Relaxed surfaces of Ca2TeCl2 (R-3m)

Miller indices refer to the conventional cell with roughly a = 4.3 Å, c = 30.2 Å. A slab's termination, or an adsorbate's site, needn't be the most stable one. Unless it was free, the lattice is the bulk crystal's, which may come from another functional.

A (0001) slab (4 Ca, 4 Cl and 2 Te atoms), relaxed in r2SCAN+rVV10:
10
Lattice="4.2826 0 0 -2.1413 3.7088 0 0 0 30.6709" pbc="T T F"
Cl 0 0 7.503
Ca 2.141 1.236 8.782
Te 0 2.473 10.705
Ca 0 0 12.626
Cl 2.141 1.236 13.901
Cl 0 2.473 16.77
Ca 0 0 18.045
Te 2.141 1.236 19.966
Ca 0 2.473 21.889
Cl 0 0 23.168

A (0001) slab (6 Ca, 6 Cl and 3 Te atoms), relaxed in r2SCAN+rVV10 with the first 5 atoms held:
15
Lattice="4.2826 0 0 -2.1413 3.7088 0 0 0 39.9273" pbc="T T F"
Cl 0 2.473 16.766
Ca 0 0 18.041
Te 2.141 1.236 19.964
Ca 0 2.473 21.886
Cl 0 0 23.161
Cl 0 0 7.503
Ca 2.141 1.236 8.782
Te 0 2.473 10.705
Ca 0 0 12.626
Cl 2.141 1.236 13.901
Cl 2.141 1.236 26.026
Ca 0 2.473 27.302
Te 0 0 29.222
Ca 2.141 1.236 31.145
Cl 0 2.473 32.424
